Relaxed structures: Fm-3m ScAs(100) on P-3m1 Ta2C(0001)

5 cells of ScAs(100) on 9 of Ta2C(0001), with [001] along [1-100]; the film is strained by +2.1% and −1.8% in the plane and +0.1% along its normal. The learned potential PET-MAD placed the film on the substrate, for up to three pairs of terminations. DFT then relaxed up to 6 Å on each side of the interface, with the rest of the substrate held and the rest of the film rigid, and the same atoms of each slab alone.

The interface (25 As, 27 C, 25 Sc and 54 Ta atoms), relaxed in r2SCAN+rVV10:
131
Lattice="0 5.3739 0 -13.9618 -2.6869 0 0 0 40.32" pbc="T T F"
Ta -12.409 -1.787 7.295
Ta -9.307 -1.787 7.295
Ta -10.858 0.9 7.295
Ta -7.755 0.9 7.295
Ta -4.653 0.9 7.295
Ta -1.55 0.9 7.295
Ta -6.204 3.587 7.295
Ta -3.101 3.587 7.295
Ta 0.001 3.587 7.295
C -13.957 -2.683 8.562
C -12.406 0.004 8.562
C -9.303 0.004 8.562
C -6.201 0.004 8.562
C -3.098 0.004 8.562
C -10.854 2.691 8.562
C -7.752 2.691 8.562
C -4.649 2.691 8.562
C -1.547 2.691 8.562
Ta -13.957 -0.892 9.807
Ta -10.854 -0.892 9.807
Ta -7.752 -0.892 9.807
Ta -4.649 -0.892 9.807
Ta -12.405 1.795 9.807
Ta -9.303 1.795 9.807
Ta -6.2 1.795 9.807
Ta -3.098 1.795 9.807
Ta -1.546 4.482 9.807
Ta -12.411 -1.791 12.223
Ta -9.308 -1.791 12.223
Ta -10.859 0.896 12.223
Ta -7.757 0.896 12.223
Ta -4.654 0.896 12.223
Ta -1.551 0.896 12.223
Ta -6.205 3.583 12.223
Ta -3.103 3.583 12.223
Ta 0 3.583 12.223
C -12.411 0 13.475
C -9.308 0 13.475
C -6.205 0 13.475
C -3.103 0 13.475
C 0 0 13.475
C -10.859 2.687 13.475
C -7.757 2.687 13.475
C -4.654 2.687 13.475
C -1.551 2.687 13.475
Ta -10.859 -0.896 14.727
Ta -7.757 -0.896 14.727
Ta -4.654 -0.896 14.727
Ta -12.411 1.791 14.727
Ta -9.308 1.791 14.727
Ta -6.205 1.791 14.727
Ta -3.103 1.791 14.727
Ta 0 1.791 14.727
Ta -1.551 4.478 14.727
Ta -13.959 0.884 17.145
Ta -3.106 3.571 17.147
Ta -12.407 -1.799 17.154
Ta -10.85 0.877 17.166
Ta -7.751 0.891 17.184
Ta -4.657 0.888 17.156
Ta -1.552 0.901 17.177
Ta -9.313 3.579 17.184
Ta -6.215 3.564 17.165
C -12.421 -0.006 18.389
C -9.316 -0.028 18.432
C -6.217 -0.006 18.407
C -3.104 -0.001 18.403
C -13.958 2.686 18.401
C -10.846 2.679 18.406
C -7.747 2.659 18.429
C -4.641 2.681 18.39
C -1.55 2.671 18.392
Ta -7.768 -0.924 19.646
Ta -4.656 -0.88 19.582
Ta -12.407 1.807 19.583
Ta -9.291 1.764 19.646
Ta -1.549 4.461 19.588
Ta -10.918 -0.894 19.72
Ta -6.148 1.798 19.72
Ta -3.094 1.813 19.707
Ta -0.006 1.812 19.705
As -12.659 -2.146 21.808
As -4.413 0.54 21.81
As -9.951 0.493 21.935
As -7.124 3.18 21.938
As -1.558 3.154 21.9
Sc -12.757 0.507 22.274
Sc -7.199 0.504 22.297
Sc -1.558 0.505 22.252
Sc -9.874 3.192 22.299
Sc -4.32 3.194 22.274
Sc -12.725 -2.196 24.884
As -12.726 0.493 24.882
Sc -9.942 0.493 24.866
As -7.134 0.492 24.895
Sc -4.347 0.49 24.883
As -1.555 0.499 24.87
As -9.937 3.179 24.895
Sc -7.129 3.18 24.867
As -4.347 3.179 24.883
Sc -1.556 3.188 24.853
As -12.725 -2.194 27.587
Sc -12.725 0.493 27.587
As -9.932 0.493 27.587
Sc -7.14 0.493 27.587
As -4.347 0.493 27.587
Sc -1.555 0.493 27.587
Sc -9.932 3.18 27.587
As -7.14 3.18 27.587
Sc -4.347 3.18 27.587
As -1.555 3.18 27.587
Sc -12.724 -2.193 30.325
As -12.727 0.494 30.302
Sc -9.932 0.494 30.325
As -7.143 0.494 30.302
Sc -4.347 0.494 30.325
As -1.558 0.494 30.302
As -9.935 3.181 30.302
Sc -7.139 3.181 30.325
As -4.35 3.181 30.302
Sc -1.555 3.181 30.325
Sc -12.728 0.498 32.939
Sc -7.143 0.498 32.939
Sc -1.558 0.498 32.939
Sc -9.935 3.185 32.939
Sc -4.351 3.185 32.939
As -12.725 -2.191 33.12
As -9.932 0.496 33.12
As -4.348 0.496 33.12
As -7.14 3.183 33.12
As -1.555 3.183 33.12

The strained slab of Fm-3m ScAs(100) alone (25 As and 25 Sc atoms), relaxed in r2SCAN+rVV10:
50
Lattice="0 5.3739 0 -13.9618 -2.6869 0 0 0 25.6" pbc="T T F"
As -12.722 -2.192 7.268
As -9.929 0.494 7.267
As -4.344 0.495 7.266
As -7.137 3.181 7.268
As -1.552 3.182 7.267
Sc -12.723 0.499 7.449
Sc -7.139 0.496 7.448
Sc -1.555 0.498 7.448
Sc -9.931 3.184 7.45
Sc -4.347 3.184 7.449
Sc -12.725 -2.194 10.059
As -12.722 0.493 10.086
Sc -9.929 0.491 10.06
As -7.138 0.493 10.086
Sc -4.347 0.492 10.061
As -1.553 0.493 10.085
As -9.931 3.179 10.086
Sc -7.138 3.179 10.061
As -4.345 3.18 10.086
Sc -1.551 3.18 10.06
As -12.719 -2.196 12.8
Sc -12.719 0.491 12.8
As -9.927 0.491 12.8
Sc -7.135 0.491 12.8
As -4.342 0.491 12.8
Sc -1.55 0.491 12.8
Sc -9.927 3.178 12.8
As -7.135 3.178 12.8
Sc -4.342 3.178 12.8
As -1.55 3.178 12.8
Sc -12.719 -2.194 15.538
As -12.722 0.493 15.515
Sc -9.927 0.493 15.538
As -7.137 0.493 15.515
Sc -4.342 0.493 15.538
As -1.553 0.493 15.515
As -9.93 3.18 15.515
Sc -7.134 3.18 15.538
As -4.345 3.18 15.515
Sc -1.55 3.18 15.538
Sc -12.723 0.497 18.152
Sc -7.138 0.497 18.152
Sc -1.553 0.497 18.152
Sc -9.93 3.184 18.152
Sc -4.346 3.184 18.152
As -12.72 -2.192 18.334
As -9.927 0.495 18.334
As -4.343 0.495 18.334
As -7.135 3.182 18.334
As -1.55 3.182 18.334
